Relaxed structures from a DFT study of an adlayer of NH3 on Si-terminated NbSi2(10-12)

They can include metastable forms and reference structures, such as a clean host or a free molecule. Learned potentials proposed many of the starting structures, and made any amorphous part.

A slab (H3NNb27Si60), relaxed in rev-vdW-DF2 with the first 45 atoms held:
91
Lattice="14.3393 0 0 -4.658 10.7008 0 0 0 22.5" pbc="T T F"
Si 10.837 1.617 6
Si 6.56 2.243 6.037
Si -0.275 5.184 6
Si 9.787 5.81 6.037
Si 2.952 8.751 6
Si -1.325 9.377 6.037
Si 13.782 0.504 6.487
Si 2.67 4.071 6.487
Si 5.897 7.638 6.487
Nb 8.364 0.541 6.881
Si 4.105 1.081 6.863
Nb 11.592 4.108 6.881
Si 7.332 4.648 6.863
Nb 0.479 7.674 6.881
Si 10.559 8.215 6.863
Nb 0.284 2.986 7.313
Nb 3.511 6.553 7.313
Nb 6.738 10.12 7.313
Nb 1.702 0.082 7.744
Nb 4.929 3.648 7.744
Nb 8.156 7.215 7.744
Si 9.119 3.031 7.763
Si -1.993 6.598 7.763
Si 1.234 10.165 7.763
Si 12.238 1.901 8.138
Si 1.126 5.468 8.138
Si 4.353 9.035 8.138
Si 6.803 2.023 8.588
Si 2.526 2.649 8.626
Si 10.03 5.59 8.588
Si 5.753 6.216 8.626
Si -1.082 9.157 8.588
Si 8.981 9.783 8.626
Si 9.748 0.911 9.076
Si -1.364 4.478 9.076
Si 1.863 8.045 9.076
Nb 4.331 0.947 9.47
Si 0.071 1.487 9.451
Nb 7.558 4.514 9.47
Si 3.298 5.054 9.451
Nb 10.785 8.081 9.47
Si 6.525 8.621 9.451
Nb 10.589 3.393 9.901
Nb -0.523 6.96 9.901
Nb 2.704 10.526 9.901
Nb 12.006 0.499 10.312
Si 5.082 3.425 10.317
Nb 0.89 4.064 10.315
Si 8.311 6.992 10.319
Nb 4.122 7.628 10.309
Si -2.799 10.571 10.316
Si 8.22 2.302 10.706
Si 11.448 5.866 10.749
Si 0.339 9.441 10.705
Si 12.827 3.087 11.196
Si 1.724 6.635 11.177
Si 9.182 9.573 11.245
Si 4.954 10.201 11.18
Si 2.732 2.439 11.253
Si 5.957 6.003 11.254
Si 5.706 1.33 11.71
Si 8.963 4.896 11.716
Si -2.161 8.487 11.67
Nb 0.318 1.385 12.026
Nb 3.541 4.955 12.036
Nb 6.769 8.517 12.035
Si 10.476 1.897 12.219
Si -0.655 5.475 12.238
Si 2.579 9.033 12.21
Nb 3.359 0.214 12.403
Nb 6.584 3.774 12.391
Nb 9.811 7.36 12.401
Si 12.283 0.196 12.948
Nb 7.963 0.876 12.859
Si 1.165 3.8 12.947
Si 4.39 7.356 12.946
Nb 0.087 8.031 12.862
Nb 11.208 4.455 12.988
Si 4.2 2.639 13.211
Si 7.447 6.202 13.202
Si -3.681 9.78 13.198
Si 12.851 2.542 13.561
Si 8.864 3.253 13.552
Si 1.71 6.183 13.573
Si -2.2 6.97 13.566
Si 4.911 9.721 13.574
Si 1.033 10.431 13.603
N 11.129 4.699 15.375
H 10.382 5.351 15.639
H 10.926 3.798 15.817
H 12.004 5.054 15.775

A slab (H3NNb27Si60), relaxed in rev-vdW-DF2 with the first 45 atoms held:
91
Lattice="14.3393 0 0 -4.658 10.7008 0 0 0 22.5" pbc="T T F"
Si 10.837 1.617 6
Si 6.56 2.243 6.037
Si -0.275 5.184 6
Si 9.787 5.81 6.037
Si 2.952 8.751 6
Si -1.325 9.377 6.037
Si 13.782 0.504 6.487
Si 2.67 4.071 6.487
Si 5.897 7.638 6.487
Nb 8.364 0.541 6.881
Si 4.105 1.081 6.863
Nb 11.592 4.108 6.881
Si 7.332 4.648 6.863
Nb 0.479 7.674 6.881
Si 10.559 8.215 6.863
Nb 0.284 2.986 7.313
Nb 3.511 6.553 7.313
Nb 6.738 10.12 7.313
Nb 1.702 0.082 7.744
Nb 4.929 3.648 7.744
Nb 8.156 7.215 7.744
Si 9.119 3.031 7.763
Si -1.993 6.598 7.763
Si 1.234 10.165 7.763
Si 12.238 1.901 8.138
Si 1.126 5.468 8.138
Si 4.353 9.035 8.138
Si 6.803 2.023 8.588
Si 2.526 2.649 8.626
Si 10.03 5.59 8.588
Si 5.753 6.216 8.626
Si -1.082 9.157 8.588
Si 8.981 9.783 8.626
Si 9.748 0.911 9.076
Si -1.364 4.478 9.076
Si 1.863 8.045 9.076
Nb 4.331 0.947 9.47
Si 0.071 1.487 9.451
Nb 7.558 4.514 9.47
Si 3.298 5.054 9.451
Nb 10.785 8.081 9.47
Si 6.525 8.621 9.451
Nb 10.589 3.393 9.901
Nb -0.523 6.96 9.901
Nb 2.704 10.526 9.901
Nb 12.008 0.491 10.315
Si 5.081 3.417 10.32
Nb 0.894 4.057 10.308
Nb 4.114 7.63 10.305
Si -2.804 10.551 10.323
Si 8.336 6.995 10.355
Si 8.221 2.305 10.71
Si 11.433 5.878 10.724
Si 0.334 9.437 10.706
Si 12.831 3.069 11.18
Si 5.929 5.971 11.186
Si 1.726 6.634 11.174
Si 4.945 10.214 11.187
Si 2.726 2.426 11.252
Si 9.173 9.538 11.267
Si 5.712 1.321 11.704
Si 8.924 4.906 11.743
Si -2.19 8.435 11.73
Nb 0.309 1.388 12.029
Nb 3.533 4.945 12.031
Nb 6.734 8.511 12.031
Si 10.456 1.896 12.212
Si -0.632 5.446 12.191
Si 2.578 9.031 12.207
Nb 3.367 0.2 12.404
Nb 6.579 3.759 12.405
Nb 9.791 7.341 12.548
Nb 7.963 0.886 12.866
Si 1.162 3.789 12.947
Nb 11.196 4.44 12.863
Si 4.386 7.342 12.938
Nb 0.088 8.015 12.858
Si 12.258 0.197 12.955
Si 4.208 2.634 13.202
Si 7.264 6.2 13.163
Si -3.635 9.839 13.172
Si 12.783 2.557 13.571
Si 8.927 3.283 13.608
Si 1.71 6.169 13.567
Si -2.113 6.802 13.591
Si 4.874 9.7 13.579
Si 1.041 10.426 13.601
N 9.376 7.392 14.943
H 8.604 8.039 15.138
H 9.114 6.476 15.325
H 10.2 7.72 15.458

A slab (H3NNb27Si60), relaxed in rev-vdW-DF2 with the first 45 atoms held:
91
Lattice="14.3393 0 0 -4.658 10.7008 0 0 0 22.5" pbc="T T F"
Si 10.837 1.617 6
Si 6.56 2.243 6.037
Si -0.275 5.184 6
Si 9.787 5.81 6.037
Si 2.952 8.751 6
Si -1.325 9.377 6.037
Si 13.782 0.504 6.487
Si 2.67 4.071 6.487
Si 5.897 7.638 6.487
Nb 8.364 0.541 6.881
Si 4.105 1.081 6.863
Nb 11.592 4.108 6.881
Si 7.332 4.648 6.863
Nb 0.479 7.674 6.881
Si 10.559 8.215 6.863
Nb 0.284 2.986 7.313
Nb 3.511 6.553 7.313
Nb 6.738 10.12 7.313
Nb 1.702 0.082 7.744
Nb 4.929 3.648 7.744
Nb 8.156 7.215 7.744
Si 9.119 3.031 7.763
Si -1.993 6.598 7.763
Si 1.234 10.165 7.763
Si 12.238 1.901 8.138
Si 1.126 5.468 8.138
Si 4.353 9.035 8.138
Si 6.803 2.023 8.588
Si 2.526 2.649 8.626
Si 10.03 5.59 8.588
Si 5.753 6.216 8.626
Si -1.082 9.157 8.588
Si 8.981 9.783 8.626
Si 9.748 0.911 9.076
Si -1.364 4.478 9.076
Si 1.863 8.045 9.076
Nb 4.331 0.947 9.47
Si 0.071 1.487 9.451
Nb 7.558 4.514 9.47
Si 3.298 5.054 9.451
Nb 10.785 8.081 9.47
Si 6.525 8.621 9.451
Nb 10.589 3.393 9.901
Nb -0.523 6.96 9.901
Nb 2.704 10.526 9.901
Nb 12.005 0.494 10.308
Si 5.102 3.443 10.322
Nb 0.894 4.064 10.311
Si 8.315 6.996 10.321
Nb 4.12 7.629 10.305
Si -2.811 10.553 10.311
Si 8.226 2.301 10.709
Si 11.446 5.871 10.71
Si 0.345 9.425 10.699
Si 12.838 3.07 11.183
Si 1.717 6.637 11.168
Si 4.947 10.204 11.182
Si 2.686 2.432 11.278
Si 5.962 6.003 11.252
Si 9.18 9.569 11.272
Si 5.738 1.296 11.695
Si 8.938 4.904 11.711
Si -2.181 8.449 11.704
Nb 0.314 1.382 12.046
Nb 3.538 4.977 12.018
Nb 6.761 8.516 12.037
Si 10.463 1.905 12.211
Si -0.656 5.473 12.224
Si 2.574 9.048 12.225
Nb 3.367 0.184 12.351
Nb 6.599 3.77 12.399
Nb 9.808 7.34 12.411
Si 12.253 0.223 12.944
Nb 7.964 0.895 12.875
Si 1.151 3.831 12.937
Nb 11.195 4.455 12.865
Si 4.381 7.375 12.941
Nb 0.076 8.028 12.862
Si 4.245 2.706 13.153
Si 7.416 6.201 13.219
Si -3.645 9.775 13.209
Si 12.787 2.581 13.578
Si 8.923 3.302 13.598
Si 1.758 6.243 13.568
Si -2.198 6.867 13.609
Si 4.929 9.744 13.577
Si 1.011 10.434 13.606
N 3.769 2.554 15.108
H 2.778 2.287 15.197
H 4.345 1.815 15.536
H 3.923 3.44 15.608

A slab (H12N4Nb27Si60), relaxed in rev-vdW-DF2 with the first 45 atoms held:
103
Lattice="14.3393 0 0 -4.658 10.7008 0 0 0 22.5" pbc="T T F"
Si 10.837 1.617 6
Si 6.56 2.243 6.037
Si -0.275 5.184 6
Si 9.787 5.81 6.037
Si 2.952 8.751 6
Si -1.325 9.377 6.037
Si 13.782 0.504 6.487
Si 2.67 4.071 6.487
Si 5.897 7.638 6.487
Nb 8.364 0.541 6.881
Si 4.105 1.081 6.863
Nb 11.592 4.108 6.881
Si 7.332 4.648 6.863
Nb 0.479 7.674 6.881
Si 10.559 8.215 6.863
Nb 0.284 2.986 7.313
Nb 3.511 6.553 7.313
Nb 6.738 10.12 7.313
Nb 1.702 0.082 7.744
Nb 4.929 3.648 7.744
Nb 8.156 7.215 7.744
Si 9.119 3.031 7.763
Si -1.993 6.598 7.763
Si 1.234 10.165 7.763
Si 12.238 1.901 8.138
Si 1.126 5.468 8.138
Si 4.353 9.035 8.138
Si 6.803 2.023 8.588
Si 2.526 2.649 8.626
Si 10.03 5.59 8.588
Si 5.753 6.216 8.626
Si -1.082 9.157 8.588
Si 8.981 9.783 8.626
Si 9.748 0.911 9.076
Si -1.364 4.478 9.076
Si 1.863 8.045 9.076
Nb 4.331 0.947 9.47
Si 0.071 1.487 9.451
Nb 7.558 4.514 9.47
Si 3.298 5.054 9.451
Nb 10.785 8.081 9.47
Si 6.525 8.621 9.451
Nb 10.589 3.393 9.901
Nb -0.523 6.96 9.901
Nb 2.704 10.526 9.901
Si 5.066 3.406 10.317
Nb 0.901 4.052 10.32
Si 8.318 6.992 10.342
Nb 4.109 7.63 10.301
Si -2.784 10.572 10.345
Nb 12.011 0.541 10.445
Si 8.172 2.296 10.719
Si 11.429 5.873 10.744
Si 0.32 9.447 10.717
Si 9.23 9.501 11.111
Si 12.87 3.161 11.182
Si 5.925 5.962 11.151
Si 1.724 6.63 11.166
Si 4.955 10.241 11.242
Si 2.746 2.414 11.264
Si 5.696 1.31 11.741
Si 8.956 4.918 11.713
Si -2.175 8.458 11.686
Nb 0.323 1.368 11.995
Nb 3.533 4.945 12.024
Nb 6.72 8.469 12.024
Si 10.252 1.928 12.125
Si -0.64 5.449 12.192
Si 2.614 9.011 12.18
Nb 6.572 3.776 12.396
Nb 3.321 0.208 12.533
Nb 9.758 7.346 12.534
Nb 11.218 4.443 12.933
Si 4.414 7.285 12.94
Nb 0.082 7.99 12.855
Nb 7.945 0.884 12.969
Si 1.166 3.754 12.978
Si 7.211 6.188 13.149
Si 12.385 1.947 13.202
Si 4.25 2.7 13.203
Si -3.782 9.809 13.172
Si 8.11 10.35 13.159
Si -2.173 6.9 13.533
Si 1.041 10.311 13.533
Si 8.864 3.403 13.603
Si 1.704 6.135 13.552
Si 4.843 9.592 13.597
N 9.323 7.276 14.933
N 2.962 0.301 14.954
H 2.176 0.934 15.14
H 8.513 7.868 15.147
H -1.27 4.344 15.168
N 12.042 4.292 15.188
H 9.113 6.324 15.259
H -1.919 10.082 15.349
H 3.793 0.669 15.431
N 7.894 1.12 15.373
H 10.136 7.631 15.448
H 7.152 1.779 15.631
H 11.786 3.397 15.616
H 7.687 0.212 15.802
H 8.776 1.468 15.766
H 11.711 5.047 15.796

A slab (H12N4Nb27Si60), relaxed in rev-vdW-DF2 with the first 45 atoms held:
103
Lattice="14.3393 0 0 -4.658 10.7008 0 0 0 22.5" pbc="T T F"
Si 10.837 1.617 6
Si 6.56 2.243 6.037
Si -0.275 5.184 6
Si 9.787 5.81 6.037
Si 2.952 8.751 6
Si -1.325 9.377 6.037
Si 13.782 0.504 6.487
Si 2.67 4.071 6.487
Si 5.897 7.638 6.487
Nb 8.364 0.541 6.881
Si 4.105 1.081 6.863
Nb 11.592 4.108 6.881
Si 7.332 4.648 6.863
Nb 0.479 7.674 6.881
Si 10.559 8.215 6.863
Nb 0.284 2.986 7.313
Nb 3.511 6.553 7.313
Nb 6.738 10.12 7.313
Nb 1.702 0.082 7.744
Nb 4.929 3.648 7.744
Nb 8.156 7.215 7.744
Si 9.119 3.031 7.763
Si -1.993 6.598 7.763
Si 1.234 10.165 7.763
Si 12.238 1.901 8.138
Si 1.126 5.468 8.138
Si 4.353 9.035 8.138
Si 6.803 2.023 8.588
Si 2.526 2.649 8.626
Si 10.03 5.59 8.588
Si 5.753 6.216 8.626
Si -1.082 9.157 8.588
Si 8.981 9.783 8.626
Si 9.748 0.911 9.076
Si -1.364 4.478 9.076
Si 1.863 8.045 9.076
Nb 4.331 0.947 9.47
Si 0.071 1.487 9.451
Nb 7.558 4.514 9.47
Si 3.298 5.054 9.451
Nb 10.785 8.081 9.47
Si 6.525 8.621 9.451
Nb 10.589 3.393 9.901
Nb -0.523 6.96 9.901
Nb 2.704 10.526 9.901
Si 5.068 3.422 10.312
Nb 0.899 4.059 10.315
Si 8.316 7.003 10.343
Nb 4.105 7.637 10.309
Si -2.794 10.571 10.313
Nb 12.018 0.534 10.45
Si 8.176 2.3 10.719
Si 11.429 5.874 10.748
Si 0.333 9.429 10.739
Si 5.933 5.972 11.146
Si 9.292 9.531 11.101
Si 2.753 2.442 11.239
Si 12.882 3.161 11.196
Si 1.719 6.648 11.192
Si 4.953 10.24 11.249
Si 5.725 1.35 11.68
Si 8.949 4.94 11.719
Si -2.163 8.459 11.688
Nb 0.355 1.369 11.997
Nb 3.539 4.942 12.021
Nb 6.727 8.474 12.029
Si 10.253 1.926 12.123
Si -0.621 5.453 12.184
Si 2.585 9.034 12.223
Nb 3.345 0.223 12.405
Nb 6.564 3.787 12.397
Nb 9.739 7.389 12.549
Nb 11.216 4.427 12.924
Si 4.42 7.288 12.94
Nb 7.943 0.898 12.978
Si 1.205 3.737 12.971
Nb 0.085 8.004 12.964
Si 12.387 1.856 13.147
Si 4.206 2.637 13.218
Si 7.174 6.192 13.171
Si 8.275 10.237 13.18
Si -3.606 9.829 13.284
Si -2.228 6.853 13.495
Si 0.963 10.477 13.518
Si 8.858 3.413 13.597
Si 1.738 6.099 13.562
Si 4.841 9.593 13.606
N 9.32 7.261 14.944
H -1.173 4.193 15.049
N 12.14 4.197 15.13
H 9.162 6.293 15.249
H 8.488 7.81 15.19
N 7.941 1.142 15.38
N 0.033 8.275 15.366
H 10.128 7.639 15.45
H 11.863 3.312 15.568
H -0.71 8.94 15.608
H 7.179 1.77 15.655
H 7.785 0.228 15.815
H 8.818 1.526 15.75
H 11.877 4.967 15.752
H -0.179 7.375 15.809
H 0.916 8.624 15.757

A slab (H12N4Nb27Si60), relaxed in rev-vdW-DF2 with the first 45 atoms held:
103
Lattice="14.3393 0 0 -4.658 10.7008 0 0 0 22.5" pbc="T T F"
Si 10.837 1.617 6
Si 6.56 2.243 6.037
Si -0.275 5.184 6
Si 9.787 5.81 6.037
Si 2.952 8.751 6
Si -1.325 9.377 6.037
Si 13.782 0.504 6.487
Si 2.67 4.071 6.487
Si 5.897 7.638 6.487
Nb 8.364 0.541 6.881
Si 4.105 1.081 6.863
Nb 11.592 4.108 6.881
Si 7.332 4.648 6.863
Nb 0.479 7.674 6.881
Si 10.559 8.215 6.863
Nb 0.284 2.986 7.313
Nb 3.511 6.553 7.313
Nb 6.738 10.12 7.313
Nb 1.702 0.082 7.744
Nb 4.929 3.648 7.744
Nb 8.156 7.215 7.744
Si 9.119 3.031 7.763
Si -1.993 6.598 7.763
Si 1.234 10.165 7.763
Si 12.238 1.901 8.138
Si 1.126 5.468 8.138
Si 4.353 9.035 8.138
Si 6.803 2.023 8.588
Si 2.526 2.649 8.626
Si 10.03 5.59 8.588
Si 5.753 6.216 8.626
Si -1.082 9.157 8.588
Si 8.981 9.783 8.626
Si 9.748 0.911 9.076
Si -1.364 4.478 9.076
Si 1.863 8.045 9.076
Nb 4.331 0.947 9.47
Si 0.071 1.487 9.451
Nb 7.558 4.514 9.47
Si 3.298 5.054 9.451
Nb 10.785 8.081 9.47
Si 6.525 8.621 9.451
Nb 10.589 3.393 9.901
Nb -0.523 6.96 9.901
Nb 2.704 10.526 9.901
Si 5.098 3.438 10.344
Nb 0.89 4.062 10.313
Si 8.288 6.988 10.312
Nb 4.114 7.636 10.318
Si -2.799 10.567 10.309
Nb 12.016 0.537 10.45
Si 8.162 2.307 10.735
Si 11.445 5.866 10.724
Si 0.338 9.432 10.743
Si 9.273 9.546 11.103
Si 2.731 2.416 11.168
Si 12.888 3.162 11.193
Si 5.946 5.977 11.244
Si 1.712 6.663 11.208
Si 4.951 10.236 11.242
Si 5.714 1.369 11.716
Si 8.957 4.898 11.693
Si -2.13 8.463 11.654
Nb 0.349 1.36 11.997
Nb 3.512 4.936 12.021
Nb 6.755 8.491 12.02
Si 10.266 1.911 12.112
Si -0.642 5.47 12.182
Si 2.573 9.038 12.234
Nb 3.336 0.212 12.397
Nb 9.797 7.364 12.384
Nb 6.546 3.808 12.533
Nb 11.212 4.446 12.926
Nb 7.951 0.89 12.978
Si 1.218 3.696 12.966
Si 4.388 7.279 12.952
Nb 0.078 8.008 12.977
Si 12.394 1.913 13.175
Si 4.014 2.632 13.184
Si 7.478 6.261 13.156
Si 8.242 10.297 13.185
Si -3.653 9.77 13.26
Si -2.279 6.912 13.512
Si 0.96 10.485 13.534
Si 8.904 3.38 13.588
Si 1.651 6.028 13.571
Si 4.862 9.568 13.589
N 5.965 4.121 14.905
H 5.281 4.888 14.902
N 12.041 4.3 15.161
H -1.277 4.42 15.165
N 8.061 1.046 15.395
H 5.507 3.325 15.365
N 0.059 8.268 15.376
H 6.779 4.421 15.455
H 11.835 3.388 15.58
H -0.688 8.921 15.636
H 8.972 1.395 15.715
H 11.627 5.03 15.749
H 7.929 0.108 15.786
H 7.334 1.657 15.781
H -0.13 7.364 15.819
H 0.943 8.629 15.752

A slab (H12N4Nb27Si60), relaxed in rev-vdW-DF2 with the first 45 atoms held:
103
Lattice="14.3393 0 0 -4.658 10.7008 0 0 0 22.5" pbc="T T F"
Si 10.837 1.617 6
Si 6.56 2.243 6.037
Si -0.275 5.184 6
Si 9.787 5.81 6.037
Si 2.952 8.751 6
Si -1.325 9.377 6.037
Si 13.782 0.504 6.487
Si 2.67 4.071 6.487
Si 5.897 7.638 6.487
Nb 8.364 0.541 6.881
Si 4.105 1.081 6.863
Nb 11.592 4.108 6.881
Si 7.332 4.648 6.863
Nb 0.479 7.674 6.881
Si 10.559 8.215 6.863
Nb 0.284 2.986 7.313
Nb 3.511 6.553 7.313
Nb 6.738 10.12 7.313
Nb 1.702 0.082 7.744
Nb 4.929 3.648 7.744
Nb 8.156 7.215 7.744
Si 9.119 3.031 7.763
Si -1.993 6.598 7.763
Si 1.234 10.165 7.763
Si 12.238 1.901 8.138
Si 1.126 5.468 8.138
Si 4.353 9.035 8.138
Si 6.803 2.023 8.588
Si 2.526 2.649 8.626
Si 10.03 5.59 8.588
Si 5.753 6.216 8.626
Si -1.082 9.157 8.588
Si 8.981 9.783 8.626
Si 9.748 0.911 9.076
Si -1.364 4.478 9.076
Si 1.863 8.045 9.076
Nb 4.331 0.947 9.47
Si 0.071 1.487 9.451
Nb 7.558 4.514 9.47
Si 3.298 5.054 9.451
Nb 10.785 8.081 9.47
Si 6.525 8.621 9.451
Nb 10.589 3.393 9.901
Nb -0.523 6.96 9.901
Nb 2.704 10.526 9.901
Si 5.066 3.417 10.311
Nb 0.898 4.058 10.323
Si 8.32 6.981 10.344
Nb 4.106 7.633 10.309
Si -2.781 10.568 10.348
Nb 12.017 0.537 10.44
Si 8.182 2.303 10.684
Si 11.429 5.873 10.747
Si 0.317 9.437 10.754
Si 9.235 9.496 11.114
Si 2.737 2.413 11.249
Si 12.873 3.158 11.182
Si 5.926 5.966 11.16
Si 1.708 6.654 11.196
Si 4.967 10.226 11.214
Si 5.696 1.328 11.682
Si -2.142 8.454 11.703
Si 8.942 4.895 11.755
Nb 0.324 1.36 11.994
Nb 3.534 4.952 12.009
Nb 6.717 8.471 12.033
Si 10.267 1.922 12.092
Si -0.638 5.454 12.208
Si 2.579 9.023 12.208
Nb 6.579 3.763 12.384
Nb 3.318 0.234 12.546
Nb 9.758 7.337 12.525
Nb 7.94 0.889 12.863
Nb 11.203 4.423 12.926
Si 4.395 7.321 12.945
Si 1.168 3.722 12.978
Nb 0.102 8.011 12.98
Si 12.384 1.94 13.195
Si 4.257 2.722 13.158
Si 7.222 6.18 13.154
Si -3.768 9.792 13.183
Si 8.126 10.342 13.162
Si -2.206 6.868 13.528
Si 1.05 10.476 13.543
Si 8.864 3.281 13.63
Si 1.724 6.054 13.558
Si 4.806 9.654 13.586
N 2.84 0.575 14.939
N 9.324 7.274 14.928
H 2.156 1.342 14.957
H 8.521 7.876 15.147
H -1.374 4.245 15.224
N 11.937 4.243 15.204
H 9.107 6.327 15.262
H 10.146 7.623 15.433
N 0.233 8.191 15.396
H -2.253 10.476 15.417
H 3.672 0.88 15.459
H 11.616 3.364 15.623
H 1.15 8.527 15.713
H 11.614 5.018 15.791
H 0.086 7.258 15.793
H -0.482 8.814 15.783

A slab (H18N6Nb27Si60), relaxed in rev-vdW-DF2 with the first 45 atoms held:
111
Lattice="14.3393 0 0 -4.658 10.7008 0 0 0 22.5" pbc="T T F"
Si 10.837 1.617 6
Si 6.56 2.243 6.037
Si -0.275 5.184 6
Si 9.787 5.81 6.037
Si 2.952 8.751 6
Si -1.325 9.377 6.037
Si 13.782 0.504 6.487
Si 2.67 4.071 6.487
Si 5.897 7.638 6.487
Nb 8.364 0.541 6.881
Si 4.105 1.081 6.863
Nb 11.592 4.108 6.881
Si 7.332 4.648 6.863
Nb 0.479 7.674 6.881
Si 10.559 8.215 6.863
Nb 0.284 2.986 7.313
Nb 3.511 6.553 7.313
Nb 6.738 10.12 7.313
Nb 1.702 0.082 7.744
Nb 4.929 3.648 7.744
Nb 8.156 7.215 7.744
Si 9.119 3.031 7.763
Si -1.993 6.598 7.763
Si 1.234 10.165 7.763
Si 12.238 1.901 8.138
Si 1.126 5.468 8.138
Si 4.353 9.035 8.138
Si 6.803 2.023 8.588
Si 2.526 2.649 8.626
Si 10.03 5.59 8.588
Si 5.753 6.216 8.626
Si -1.082 9.157 8.588
Si 8.981 9.783 8.626
Si 9.748 0.911 9.076
Si -1.364 4.478 9.076
Si 1.863 8.045 9.076
Nb 4.331 0.947 9.47
Si 0.071 1.487 9.451
Nb 7.558 4.514 9.47
Si 3.298 5.054 9.451
Nb 10.785 8.081 9.47
Si 6.525 8.621 9.451
Nb 10.589 3.393 9.901
Nb -0.523 6.96 9.901
Nb 2.704 10.526 9.901
Si 5.085 3.413 10.343
Si 8.313 6.98 10.343
Si -2.8 10.547 10.343
Nb 12.017 0.527 10.445
Nb 0.904 4.094 10.445
Nb 4.132 7.66 10.445
Si 8.144 2.3 10.723
Si 11.371 5.867 10.723
Si 0.258 9.434 10.723
Si 2.779 2.351 11.114
Si 6.006 5.918 11.114
Si 9.233 9.485 11.114
Si 12.883 3.153 11.218
Si 1.771 6.72 11.218
Si 4.998 10.288 11.218
Si 5.71 1.305 11.7
Si 8.937 4.872 11.7
Si -2.175 8.439 11.701
Nb 0.291 1.303 11.991
Nb 3.518 4.869 11.991
Nb 6.746 8.437 11.991
Si 10.257 1.927 12.058
Si -0.856 5.493 12.059
Si 2.371 9.061 12.057
Nb 3.288 0.186 12.55
Nb 6.515 3.753 12.55
Nb 9.743 7.32 12.55
Nb 7.96 0.869 12.922
Nb 11.185 4.437 12.922
Nb 0.075 8.004 12.922
Si 12.34 1.87 13.19
Si 4.09 2.635 13.19
Si 1.667 3.146 13.189
Si 1.226 5.433 13.187
Si 7.318 6.202 13.19
Si 4.894 6.712 13.189
Si 4.453 9 13.186
Si -3.796 9.77 13.19
Si 8.119 10.282 13.188
Si 8.882 3.343 13.582
Si -2.229 6.911 13.583
Si 0.998 10.478 13.583
H 10.015 0.653 14.95
H 2.129 7.786 14.95
N 2.907 0.207 14.983
N 6.133 3.775 14.983
H -1.119 4.245 14.972
N 9.359 7.345 14.983
N 8.993 0.664 15.086
N 12.197 4.236 15.096
N 1.108 7.799 15.086
H 2.078 0.775 15.194
H 5.304 4.343 15.194
H 8.532 7.917 15.191
H 5.977 2.825 15.34
H 9.198 6.397 15.34
H -1.909 9.957 15.338
H 3.718 0.616 15.462
H 6.945 4.186 15.461
H 10.171 7.753 15.462
H 11.951 3.356 15.561
H 0.85 6.928 15.563
H 4.079 10.494 15.562
H 8.774 1.456 15.7
H 11.955 5.018 15.713
H 0.89 8.591 15.7

A slab (H18N6Nb27Si60), relaxed in rev-vdW-DF2 with the first 45 atoms held:
111
Lattice="14.3393 0 0 -4.658 10.7008 0 0 0 22.5" pbc="T T F"
Si 10.837 1.617 6
Si 6.56 2.243 6.037
Si -0.275 5.184 6
Si 9.787 5.81 6.037
Si 2.952 8.751 6
Si -1.325 9.377 6.037
Si 13.782 0.504 6.487
Si 2.67 4.071 6.487
Si 5.897 7.638 6.487
Nb 8.364 0.541 6.881
Si 4.105 1.081 6.863
Nb 11.592 4.108 6.881
Si 7.332 4.648 6.863
Nb 0.479 7.674 6.881
Si 10.559 8.215 6.863
Nb 0.284 2.986 7.313
Nb 3.511 6.553 7.313
Nb 6.738 10.12 7.313
Nb 1.702 0.082 7.744
Nb 4.929 3.648 7.744
Nb 8.156 7.215 7.744
Si 9.119 3.031 7.763
Si -1.993 6.598 7.763
Si 1.234 10.165 7.763
Si 12.238 1.901 8.138
Si 1.126 5.468 8.138
Si 4.353 9.035 8.138
Si 6.803 2.023 8.588
Si 2.526 2.649 8.626
Si 10.03 5.59 8.588
Si 5.753 6.216 8.626
Si -1.082 9.157 8.588
Si 8.981 9.783 8.626
Si 9.748 0.911 9.076
Si -1.364 4.478 9.076
Si 1.863 8.045 9.076
Nb 4.331 0.947 9.47
Si 0.071 1.487 9.451
Nb 7.558 4.514 9.47
Si 3.298 5.054 9.451
Nb 10.785 8.081 9.47
Si 6.525 8.621 9.451
Nb 10.589 3.393 9.901
Nb -0.523 6.96 9.901
Nb 2.704 10.526 9.901
Si 5.086 3.413 10.343
Si 8.313 6.98 10.343
Si -2.8 10.547 10.343
Nb 12.017 0.527 10.445
Nb 0.905 4.094 10.445
Nb 4.132 7.661 10.445
Si 8.144 2.3 10.723
Si 11.371 5.867 10.723
Si 0.259 9.434 10.723
Si 2.779 2.351 11.114
Si 6.006 5.918 11.114
Si 9.233 9.485 11.114
Si 12.883 3.154 11.218
Si 1.771 6.721 11.219
Si 4.998 10.288 11.218
Si 5.71 1.304 11.701
Si 8.937 4.872 11.701
Si -2.175 8.438 11.701
Nb 0.291 1.303 11.991
Nb 3.518 4.87 11.991
Nb 6.745 8.437 11.991
Si 10.257 1.927 12.059
Si -0.855 5.494 12.058
Si 2.372 9.061 12.059
Nb 3.288 0.186 12.55
Nb 6.516 3.753 12.55
Nb 9.743 7.32 12.55
Nb 7.959 0.87 12.922
Nb 11.186 4.437 12.922
Nb 0.074 8.004 12.922
Si 12.339 1.867 13.188
Si 4.09 2.636 13.19
Si 1.667 3.146 13.188
Si 1.227 5.434 13.187
Si 7.317 6.203 13.19
Si 4.893 6.713 13.189
Si 4.454 9.001 13.188
Si -3.795 9.77 13.19
Si 8.12 10.28 13.188
Si 8.883 3.344 13.583
Si -2.229 6.91 13.583
Si 0.998 10.477 13.583
N 2.906 0.21 14.983
H 10.006 0.653 14.957
N 6.134 3.777 14.983
H -1.105 4.226 14.957
N 9.36 7.344 14.983
H 2.123 7.789 14.955
N 8.984 0.665 15.09
N 12.212 4.233 15.09
N 1.1 7.798 15.089
H 2.078 0.779 15.194
H 5.306 4.346 15.194
H 8.533 7.915 15.193
H 5.975 2.827 15.339
H 9.199 6.394 15.338
H -1.91 9.96 15.339
H 3.718 0.619 15.462
H 6.946 4.185 15.462
H 10.173 7.75 15.462
H 11.957 3.359 15.563
H 0.844 6.926 15.564
H 4.067 10.495 15.565
H 8.763 1.458 15.702
H 11.987 5.022 15.703
H 0.878 8.59 15.702
